Relaxed structures from a DFT study of the aqueous cleavage of the Si-O bond of Si(OH)2F-OSiH3 (a cluster model of SiO2) by water; 3 further explicit waters

They can include metastable forms and fragments. Learned potentials proposed many of the starting structures.

The reactants' complex (1 F, 13 H, 7 O and 2 Si atoms, singlet), relaxed in B3LYP-D4 in a continuum of water:
23
pbc="F F F"
O -1.733 0.417 -1.333
Si -0.628 -0.711 -1.679
O -0.37 -1.754 -0.462
F -1.203 -1.509 -2.953
O 0.789 -0.118 -2.165
Si 2.003 0.993 -2.066
O -1.875 0.99 1.269
O -2.166 -1.733 1.472
O 1.736 -1.05 1.239
O 0.722 1.431 1.798
H -1.84 0.71 -0.384
H -1.063 -1.84 0.261
H 2.285 1.499 -3.428
H 3.208 0.334 -1.511
H 1.59 2.11 -1.183
H -2.436 1.7 1.617
H -0.936 1.221 1.515
H -1.827 -2.096 2.306
H -2.156 -0.753 1.588
H 2.588 -1.076 0.778
H 1.08 -1.391 0.591
H 1.078 2.058 1.149
H 1.154 0.566 1.581

The products' complex (1 F, 13 H, 7 O and 2 Si atoms, singlet), relaxed in B3LYP-D4 in a continuum of water:
23
pbc="F F F"
O 0.355 -2.164 -0.364
Si -0.846 -1.984 0.697
O -1.954 -0.87 0.328
F -1.608 -3.402 0.723
O -1.027 1.065 -1.24
Si -0.7 0.809 -2.848
O 0.046 1.028 2.89
O 2.297 -0.381 -0.426
O 0.877 1.8 0.445
O -0.334 -1.667 2.223
H 1.101 -1.492 -0.404
H -1.68 -0.124 -0.274
H -1.76 -0.095 -3.346
H -0.734 2.088 -3.601
H 0.634 0.183 -3.024
H -0.125 0.072 2.742
H -0.814 1.401 3.14
H 2.564 -0.223 -1.345
H 0.57 1.593 1.37
H 1.239 2.699 0.467
H -0.313 1.44 -0.648
H 1.874 0.463 -0.134
H 0.338 -2.237 2.629

An intermediate (1 F, 13 H, 7 O and 2 Si atoms, singlet), relaxed in B3LYP-D4 in a continuum of water:
23
pbc="F F F"
O 0.41 -0.82 1.27
Si 0.854 0.629 0.549
O 0.889 2.034 1.437
F 2.522 0.326 0.809
O 1.011 0.636 -1.097
Si 2.182 0.209 -2.172
O -0.951 0.995 0.285
O -2.496 1.084 2.42
O -2.178 -0.525 -1.451
O -0.885 -2.654 -0.373
H 1.16 -1.309 1.642
H 1.752 2.221 1.833
H 2.642 -1.181 -1.934
H 1.584 0.297 -3.525
H 3.343 1.129 -2.095
H -1.529 1.032 1.105
H -1.43 0.439 -0.412
H -2.255 0.391 3.055
H -2.39 1.915 2.912
H -1.893 -0.345 -2.361
H -1.748 -1.383 -1.203
H -0.389 -2.06 0.238
H -0.206 -3.062 -0.932

An intermediate (1 F, 13 H, 7 O and 2 Si atoms, singlet), relaxed in B3LYP-D4 in a continuum of water:
23
pbc="F F F"
O -1.204 -0.027 -0.994
Si 0.329 -0.583 -0.564
O 0.654 -1.021 1.029
F -0.171 -2.221 -0.9
O 1.492 -0.673 -1.755
Si 1.927 -1.819 -2.853
O -2.606 1.853 0.412
O 0.153 0.438 3.296
O 0.846 1.065 -0.149
O -0.336 2.333 1.585
H -1.79 -0.731 -1.309
H 0.456 -1.953 1.207
H 2.419 -3.053 -2.192
H 0.803 -2.164 -3.759
H 3.028 -1.243 -3.663
H -3.282 1.406 0.945
H -2.182 1.139 -0.13
H -0.614 0.053 3.747
H 0.343 -0.169 2.536
H 0.223 1.813 0.795
H 1.039 1.616 -0.921
H -0.232 1.702 2.372
H -1.294 2.238 1.264

An intermediate (1 F, 13 H, 7 O and 2 Si atoms, singlet), relaxed in B3LYP-D4 in a continuum of water:
23
pbc="F F F"
O 0.412 2.013 1.795
Si -0.76 0.856 1.571
O -2.277 1.266 1.029
F -1.222 0.827 3.209
O -0.29 0.884 -0.248
Si -1.321 0.94 -1.588
O -0.292 -0.75 1.574
O -0.142 -2.434 -0.577
O 2.303 -1.817 -1.58
O 2.149 0.721 -0.773
H 0.532 2.276 2.719
H -2.964 1.329 1.707
H -0.42 0.719 -2.741
H -1.957 2.268 -1.692
H -2.323 -0.138 -1.507
H -0.382 -1.193 2.431
H -0.218 -1.852 0.218
H -0.232 -3.338 -0.24
H 1.411 -2.114 -1.261
H 2.267 -1.89 -2.546
H 2.294 -0.219 -1.082
H 2.686 0.826 0.028
H 0.745 0.821 -0.444
